Relaxed structures: amorphous In48Ga32Sn20 oxide

A learned potential made each cell by melting and quenching, and DFT then relaxed it at 0 K.

A cell of the glass, with its volume free (Ga12In18O61Sn8), relaxed in r2SCAN+rVV10:
99
Lattice="10.823 0 0 0 10.823 0 0 0 10.823" pbc="T T T"
Ga 9.313 0.091 0.05
O 5.548 1.147 0.055
O 8.175 6.537 0.234
O 1.52 9.289 0.347
Ga 1.341 0.314 0.353
O 10.806 6.966 0.477
O 2.767 6.872 0.623
In 4.571 5.765 0.687
Ga 4.119 1.939 0.942
Ga 1.804 3.763 0.941
Sn 6.353 10.087 1.082
O 4.41 9.516 1.187
O 10.605 0.817 1.297
O 8.185 10.673 1.487
O 2.672 0.764 1.635
O 7.632 2.938 1.573
O 10.008 4.797 1.862
In 8.838 7.604 1.861
O 6.808 8.272 1.91
O 3.061 4.654 1.963
In 1.353 7.708 1.997
In 9.603 2.73 2.222
O 4.795 2.694 2.451
O 1.056 2.949 2.506
O 10.349 8.819 2.462
O 5.373 5.943 2.631
O 5.783 0.166 2.832
Sn 3.999 10.056 3.075
Ga 1.729 1.354 3.239
In 6.719 2.011 3.274
O 2.568 8.765 3.346
In 9.56 10.509 3.291
Ga 6.243 7.364 3.503
Sn 4.452 4.342 3.554
O 8.727 1.511 3.709
In 0.547 4.773 3.728
O 8.23 6.821 3.723
O 1.05 6.688 3.78
O 3.215 0.724 4.174
O 0.374 0.721 4.267
O 9.65 3.785 4.34
O 6.286 3.856 4.327
O 5.186 8.845 4.31
O 8.031 9.47 4.422
In 7.998 4.958 4.786
O 3.585 5.642 4.812
In 2.585 7.565 5.062
O 6.386 1.296 5.303
O 1.328 3.635 5.317
O 3.965 3.08 5.419
O 6.522 6.648 5.39
Sn 6.383 10.166 5.431
In 10.447 2.223 5.652
Sn 8.34 7.901 5.702
In 3.252 1.196 6.204
O 9.284 6.141 6.263
O 10.165 8.599 6.338
O 2.175 9.409 6.265
Sn 2.806 4.554 6.36
In 5.88 2.96 6.538
O 1.677 6.266 6.53
O 7.617 4.055 6.659
O 4.77 10.535 6.703
O 9.509 0.581 6.851
O 4.142 7.496 6.86
O 7.104 8.996 6.887
O 1.359 1.356 6.965
Ga 5.608 6.402 7.039
Sn 0.063 6.989 7.309
Ga 3.639 9.149 7.344
In 0.441 10.256 7.315
O 4.722 4.749 7.412
O 9.943 3.123 7.635
Ga 8.493 5.031 7.946
O 4.288 2.016 8.014
Ga 8.729 1.709 8.086
O 7.174 6.467 8.065
O 6.865 1.877 8.229
O 2.32 4.013 8.248
O 0.904 8.397 8.521
In 5.45 0.344 8.804
In 0.839 2.604 8.771
O 9.995 5.987 8.764
Ga 3.963 3.56 9.032
O 3.686 9.91 9.012
O 0.71 0.619 9.476
O 8.357 4.232 9.662
In 7.138 7.723 9.698
O 8.767 1.524 9.929
O 6.573 9.71 9.917
O 5.144 7.15 10.062
O 9.348 9.239 10.104
Ga 0.145 8.431 10.19
In 7.035 2.822 10.431
O 5.173 4.016 10.365
In 3.521 8.473 10.447
O 0.476 3.896 10.49
O 2.862 2.675 10.598
Sn 9.77 5.273 10.722

A cell of the glass, with its volume free (Ga12In18O59Sn7), relaxed in r2SCAN+rVV10:
96
Lattice="10.579 0 0 0 10.579 0 0 0 10.579" pbc="T T T"
O 10.117 9.223 0.084
In 1.198 7.964 0.334
In 4.943 7.928 0.453
O 9.615 3.763 0.607
In 8.594 7.939 0.805
O 6.767 8.95 0.807
Ga 3.318 4.988 0.93
In 8.049 2.361 1.031
O 5.732 6.109 1.114
O 10.311 6.648 1.11
O 3.126 6.948 1.07
O 4.173 3.285 1.364
O 1.574 4.773 1.482
O 6.189 1.36 1.629
Ga 2.866 0.323 1.715
O 4.329 9.565 1.718
Ga 6.132 10.146 2.037
O 1.711 9.277 2.068
O 1.127 1.146 2.197
In 0.434 3.152 2.172
O 6.989 3.952 2.418
O 8.973 9.549 2.353
O 9.164 2.339 2.826
O 7.936 7.07 2.764
Sn 5.273 2.704 2.976
In 0.332 6.122 2.994
In 3.155 7.946 3.028
Sn 6.338 5.845 3.061
Sn 0.093 10.205 3.143
O 3.744 1.279 3.156
O 4.68 4.569 3.687
O 5.119 7.343 3.669
Ga 8.244 8.605 3.807
O 6.673 9.809 3.822
O 1.716 3.415 3.882
O 2.201 6.339 3.932
O 0.026 8.114 3.918
Ga 8.268 3.548 4.029
O 9.945 4.731 4.152
Ga 2.404 1.792 4.387
O 6.635 2.255 4.433
O 3.339 9.406 4.481
O 9.159 0.213 4.592
O 7.292 5.179 4.752
O 1.234 0.361 4.857
Sn 2.96 4.743 4.888
Ga 7.321 0.66 5.121
In 5.21 8.846 5.149
O 3.644 2.789 5.423
O 8.459 8.386 5.63
Ga 10.198 7.782 5.692
O 8.843 3.02 5.791
Ga 2.327 9.694 6.002
O 5.704 0.096 6.126
In 10.061 1.087 6.201
Sn 10.295 4.358 6.277
In 6.084 4.686 6.262
O 1.615 5.147 6.429
O 4.199 5.499 6.395
O 0.813 2.634 6.568
O 9.673 6.277 6.648
O 0.925 8.599 6.678
O 6.206 8.042 6.77
In 4.625 1.723 6.874
O 8.021 0.768 6.981
O 3.511 8.521 6.981
O 2.81 0.503 7.213
O 6.164 3.04 7.38
In 8.051 7.124 7.667
Ga 4.763 7.229 7.7
In 6.65 9.935 7.98
O 6.298 5.913 8.058
Ga 1.862 7.714 8.062
O 0.072 0.535 8.188
O 9.301 4.135 8.213
In 2.863 4.748 8.185
In 7.964 2.496 8.266
O 3.501 2.725 8.406
In 1.499 1.986 8.46
O 8.324 8.962 8.639
O 3.286 6.666 8.704
O 5.358 0.843 8.887
In 3.655 10.118 8.944
O 0.631 6.714 9.141
O 5.181 8.603 9.106
O 1.271 3.914 9.323
Ga 9.504 10.272 9.35
O 2.038 9.038 9.393
O 8.354 6.28 9.844
O 8.464 1.159 9.87
O 4.3 4.625 9.901
Sn 10.212 5.107 9.852
In 6.503 5.188 10.009
Sn 4.669 2.476 10.116
O 6.668 3.139 10.081
O 3.181 1.008 10.544

A cell of the glass, with its volume free (Ga12In18O61Sn8), relaxed in r2SCAN+rVV10:
99
Lattice="10.7387 0 0 0 10.7387 0 0 0 10.7387" pbc="T T T"
O 4.003 1.456 0.042
In 10.451 1.63 0.158
O 4.466 9.307 0.243
O 3.383 6.672 0.402
O 5.997 3.45 0.559
O 7.161 8.272 0.677
Ga 4.102 3.072 0.863
O 6.466 0.223 0.999
O 1.404 0.534 1.034
Ga 6.552 5.249 0.976
O 0.386 8.634 1.017
Sn 9.114 8.865 1.011
O 8.332 4.696 1.149
O 0.524 5.866 1.332
Ga 5.828 9.292 1.489
O 2.816 4.314 1.613
O 0.168 3.185 1.683
O 8.742 1.733 1.813
In 6.54 1.869 2.217
O 8.992 7.2 2.303
In 1.806 9.731 2.318
O 5.778 5.885 2.457
In 3.746 6.28 2.461
O 4.644 2.554 2.674
Sn 9.153 3.597 2.667
O 3.355 8.279 2.705
O 8.71 9.741 2.733
Sn 1.371 4.107 3.06
Sn 0.023 6.917 3.18
O 5.916 9.012 3.277
Ga 9.049 0.64 3.495
O 3.26 0.021 3.618
O 7.351 3.564 3.571
O 10.255 4.928 3.72
O 1.782 6.042 3.726
In 7.814 8.105 3.843
O 0.839 8.656 3.819
O 7.23 0.903 4.022
Ga 4.217 9.262 4.028
O 1.826 2.566 4.182
O 3.849 4.953 4.169
O 9.558 2.333 4.321
In 3.829 1.873 4.492
In 5.844 4.737 4.499
O 7.076 6.41 4.898
O 10.127 10.688 4.887
O 9.672 7.502 5.058
Ga 7.819 2.544 5.33
O 5.829 2.804 5.532
Ga 6.735 10.676 5.539
In 0.596 1.53 5.562
In 3.064 6.283 5.601
O 4.238 8.302 5.63
O 7.108 8.925 5.694
Sn 0.204 9.06 5.774
O 4.956 0.316 5.865
Ga 5.999 7.479 6.239
O 1.677 10.445 6.216
In 8.655 5.995 6.264
O 5.006 5.893 6.413
O 7.952 0.98 6.485
O 8.355 3.899 6.494
O 1.608 7.68 6.544
O 3.25 2.436 6.588
O 0.325 2.876 7.052
In 3.306 9.564 7.204
Sn 5.067 1.949 7.296
O 2.541 5.215 7.416
O 10.303 5.556 7.351
O 7.246 6.951 7.571
O 10.065 9.409 7.649
Ga 1.108 6.34 7.767
Ga 9.673 3.737 7.927
In 2.053 3.196 8.194
O 5.495 3.684 8.25
In 8.546 0.202 8.365
O 4.044 0.406 8.373
O 4.233 7.745 8.426
In 4.589 5.519 8.475
O 6.577 1.403 8.664
O 6.953 9.54 8.861
O 8.504 4.75 9.085
O 9.142 2.174 9.2
O 1.286 1.667 9.398
In 7.153 3.258 9.445
O 1.382 7.034 9.449
Sn 7.212 7.656 9.414
O 2.254 9.573 9.429
In 0.257 8.913 9.503
O 0.534 4.4 9.626
O 3.351 4.16 9.806
In 5.506 0.097 9.875
O 9.202 7.537 10.002
Ga 3.381 8.141 10.022
O 6.135 6.06 10.061
Ga 2.498 0.58 10.205
O 9.53 10.358 10.318
In 9.715 5.544 10.579
Sn 1.947 5.35 10.696

A cell of the glass, with its volume free (Ga12In18O59Sn7), relaxed in r2SCAN+rVV10:
96
Lattice="10.7097 0 0 0 10.7097 0 0 0 10.7097" pbc="T T T"
O 5.125 3.881 0.041
O 7.873 3.643 0.181
Ga 9.4 2.513 0.458
In 8.045 7.796 0.62
Ga 9.971 10.091 0.711
O 0.018 3.769 0.769
O 9.932 6.631 0.849
Sn 3.248 6.964 0.805
In 2.655 0.172 0.864
O 2.156 5.312 1.07
O 2.851 2.432 1.231
O 6.474 9.009 1.157
In 6.429 5 1.325
O 4.668 0.515 1.422
O 9.388 0.968 1.501
O 2.764 8.74 1.465
O 4.799 6.24 1.911
O 9.537 9.016 2.212
Ga 4.482 2.089 2.444
In 1.425 3.741 2.371
O 7.736 6.695 2.531
O 1.646 10.689 2.72
O 5.721 3.546 2.753
Sn 9.948 6.954 2.838
In 5.671 9.909 2.787
Ga 2.28 8.985 3.288
O 10.626 5.134 3.446
In 9.059 0.084 3.463
O 1.142 7.474 3.475
O 4.191 8.762 3.647
O 5.838 1.06 3.74
O 0.561 2.53 3.835
O 3.325 2.065 3.89
O 2.604 4.715 3.87
In 4.579 6.034 3.906
O 8.393 1.968 4.044
Ga 6.739 2.79 4.143
O 7.336 9.583 4.235
Ga 7.459 7.636 4.296
Sn 1.594 0.938 4.504
O 9.208 7.284 4.705
In 9.646 3.519 4.777
O 10.487 0.033 4.938
O 7.637 4.389 4.94
Sn 1.306 5.999 4.983
O 5.927 7.156 5.129
O 2.191 9.719 5.132
Ga 3.232 3.415 5.192
O 3.182 6.811 5.262
O 4.766 4.592 5.451
In 4.045 8.702 5.73
In 6.444 0.397 5.751
O 6.106 2.461 5.936
O 10.598 4.931 6.06
O 2.279 1.983 6.181
In 0.231 9.339 6.412
O 2.383 4.605 6.507
O 0.814 7.322 6.516
Sn 6.504 4.318 6.635
O 4.726 10.405 6.634
O 9.918 2.604 6.722
Ga 3.753 5.786 6.852
In 9.53 6.519 6.906
O 9.031 8.477 7.082
O 7.527 0.437 7.501
O 4.018 7.552 7.538
In 0.869 3.534 7.582
O 7.604 5.826 7.59
In 3.354 0.843 7.731
O 1.749 10.022 7.848
Ga 8.876 1.654 7.851
O 9.967 10.701 7.89
O 5.108 5.111 7.968
O 7.471 3.317 8.297
Ga 8.349 9.591 8.363
O 4.519 2.3 8.706
In 5.872 6.957 8.682
O 1.823 1.944 8.846
O 6.675 8.826 8.818
O 9.909 5.356 8.917
In 2.736 8.538 8.925
Ga 0.573 0.59 9.005
O 1.813 4.602 9.149
Ga 8.18 4.876 9.291
O 9.807 1.943 9.468
Sn 6.218 2.553 9.736
O 3.662 10.355 9.656
In 3.153 3.329 10.046
O 1.679 7.241 10.092
O 4.447 7.653 10.108
O 9.006 9.214 10.123
In 5.625 9.972 10.244
O 6.95 0.863 10.251
O 7.143 6.137 10.304
Sn 0.553 5.55 10.441
O 0.86 10.46 10.615

A cell of the glass, with its volume free (Ga12In18O61Sn8), relaxed in r2SCAN+rVV10:
99
Lattice="10.8322 0 0 0 10.8322 0 0 0 10.8322" pbc="T T T"
O 3.308 5.753 0.129
O 0.403 8.385 0.326
O 1.955 10.6 0.342
Ga 8.441 1.681 0.367
O 4.223 3.223 0.355
Ga 2.216 8.825 0.397
O 6.018 5.77 0.616
In 9.886 4.742 0.724
O 5.898 8.436 0.831
O 7.184 0.492 1.036
O 1.028 4.406 1.321
In 10.644 10.185 1.328
O 8.586 3.177 1.357
Ga 5.063 4.427 1.476
In 7.565 7.123 1.51
O 3.392 7.955 1.452
Sn 2.463 2.824 1.555
In 2.253 6.084 1.94
O 8.647 8.909 1.855
O 8.824 5.571 2.391
O 3.577 1.336 2.546
O 9.465 0.596 2.558
O 6.112 3.488 2.637
O 3.44 4.374 2.647
O 1.169 1.822 2.805
Sn 7.707 10.389 2.816
O 0.666 7.096 2.852
O 1.174 9.809 2.931
Ga 7.899 3.511 3.075
In 4.684 8.504 3.055
O 6.217 7.085 3.234
O 5.731 10.359 3.215
Ga 2.292 0.326 3.496
In 5.322 1.705 3.564
Ga 9.998 6.442 3.58
Ga 10.428 1.701 3.673
O 3.272 6.898 3.719
O 9.579 3.295 3.928
O 7.408 1.655 4.018
O 8.715 7.397 4.425
In 1.612 8.19 4.441
O 3.359 9.619 4.376
Ga 7.076 6.504 4.732
In 3.396 5.154 4.807
O 8.034 9.938 4.755
O 7.585 4.648 4.882
O 4.625 3.102 5.042
O 10.635 5.617 5.114
O 2.112 0.805 5.361
O 10.198 1.079 5.438
Ga 9.389 4.338 5.433
Sn 8.207 0.811 5.731
O 5.218 5.718 5.781
O 0.189 9.157 5.762
O 2.08 4.035 5.895
O 2.097 6.846 6.124
Ga 3.844 10.122 6.115
In 8.964 8.575 6.156
In 3.145 2.356 6.444
In 6.076 3.891 6.355
O 7.171 7.269 6.442
O 4.822 0.768 6.505
Sn 0.727 0.028 6.743
O 7.389 2.273 6.84
O 4.418 8.511 6.762
In 0.811 5.4 7.065
O 9.732 4.207 7.191
Sn 5.44 7.015 7.326
O 8.292 10.411 7.313
O 2.474 9.931 7.446
O 9.323 7.351 7.838
In 2.556 7.847 7.895
O 1.812 1.433 7.992
O 10.004 1.643 8.013
O 4.571 3.117 7.972
O 7.153 4.436 8.209
In 5.876 1.455 8.262
Ga 8.602 3.096 8.284
O 4.066 6.164 8.517
O 0.014 9.912 8.489
O 1.541 4.153 8.631
O 0.927 6.905 8.749
In 7.951 6.185 8.824
Ga 9.271 0.102 8.919
O 6.269 7.512 9.141
Sn 0.526 2.534 9.255
In 2.921 0.179 9.413
O 7.701 1.658 9.4
Sn 10.267 8.092 9.432
O 5.038 0.077 9.509
In 3.44 4.235 9.461
O 3.372 8.576 9.741
O 9.731 3.629 9.791
O 8.602 9.415 9.85
In 6.646 9.879 10.424
O 2.027 2.224 10.501
O 10.043 0.866 10.624
O 9.05 6.544 10.567
Sn 4.699 7.15 10.551

A cell of the glass, with its volume free (Ga12In18O59Sn7), relaxed in r2SCAN+rVV10:
96
Lattice="10.6366 0 0 0 10.6366 0 0 0 10.6366" pbc="T T T"
Sn 5.024 1.071 0.305
O 3.578 2.514 0.444
In 1.502 9.999 0.364
O 6.121 10.004 0.356
O 8.6 5.609 0.454
O 3.676 5.665 0.643
In 7.881 3.349 0.838
In 8.213 10.225 0.883
In 4.47 8.652 0.979
O 10.287 9.355 1.054
O 3.388 10.504 1.134
In 1.655 5.924 1.206
O 5.984 4.365 1.409
In 0.552 2.655 1.727
O 2.45 7.956 1.753
O 8.218 1.474 1.856
O 9.502 3.821 2.12
Ga 4.844 5.736 2.08
Ga 9.194 5.642 2.222
O 5.246 1.153 2.288
O 7.993 8.636 2.257
O 1.833 4.161 2.451
O 0.026 6.675 2.47
O 5.339 7.446 2.473
O 1.459 1.016 2.824
Ga 3.404 0.687 2.943
In 5.393 3.025 3.051
In 9.922 8.597 3.054
O 7.688 6.002 3.294
Ga 6.942 7.754 3.439
O 4.418 4.843 3.626
Ga 2.425 8.297 3.568
Ga 8.26 1.668 3.726
O 3.64 9.702 3.849
O 3.675 2.24 3.999
O 7.19 3.288 3.976
O 9.164 10.538 4.013
Sn 2.651 3.95 4.241
O 0.908 9.099 4.344
O 9.839 2.434 4.451
In 0.459 0.728 4.66
O 6.863 0.81 4.715
Ga 7.509 4.871 4.777
O 3.007 7.147 4.918
O 8.85 7.985 4.87
O 6.34 8.75 4.881
O 1.071 4.898 5.04
In 4.399 8.612 5.563
Sn 7.995 9.84 5.613
O 1.522 2.336 5.75
O 9.074 4.993 5.769
O 6.703 6.016 6.003
Sn 10.468 3.542 6.056
O 3.517 4.14 6.098
Ga 5.876 1.439 6.158
Ga 0.771 8.944 6.301
O 4.095 1.074 6.519
O 10.291 10.398 6.462
In 1.928 5.992 6.604
Sn 8.783 6.86 6.57
O 2.541 9.287 6.668
O 0.229 7.298 6.845
O 6.332 3.069 6.901
Ga 2.956 2.537 7.008
In 5.241 4.912 7.05
O 7.094 0.41 7.176
O 9.524 2.286 7.335
O 8.055 8.616 7.284
O 3.681 6.343 7.647
O 4.997 8.933 7.6
O 0.638 4.537 7.698
Sn 3.418 10.403 8.063
O 2.01 1.274 8.295
In 7.64 2.286 8.423
In 10.38 0.751 8.486
O 8.913 6.247 8.51
O 3.348 3.475 8.623
Ga 4.138 7.657 8.767
In 6.778 9.704 8.792
O 4.928 0.597 9.013
O 6.072 5.054 8.951
O 0.588 9.579 9.048
Sn 10.231 4.875 9.41
O 8.453 0.485 9.499
O 3.132 8.991 9.617
O 8.945 3.382 9.671
In 9.999 8.096 9.707
Ga 2.146 2.588 9.829
In 7.206 6.512 9.886
O 8.028 8.451 10.037
O 0.607 6.519 10.081
O 5.389 7.518 10.08
O 6.351 2.481 10.219
In 4.703 4.111 10.184
O 0.831 1.379 10.625
O 1.042 3.982 10.566
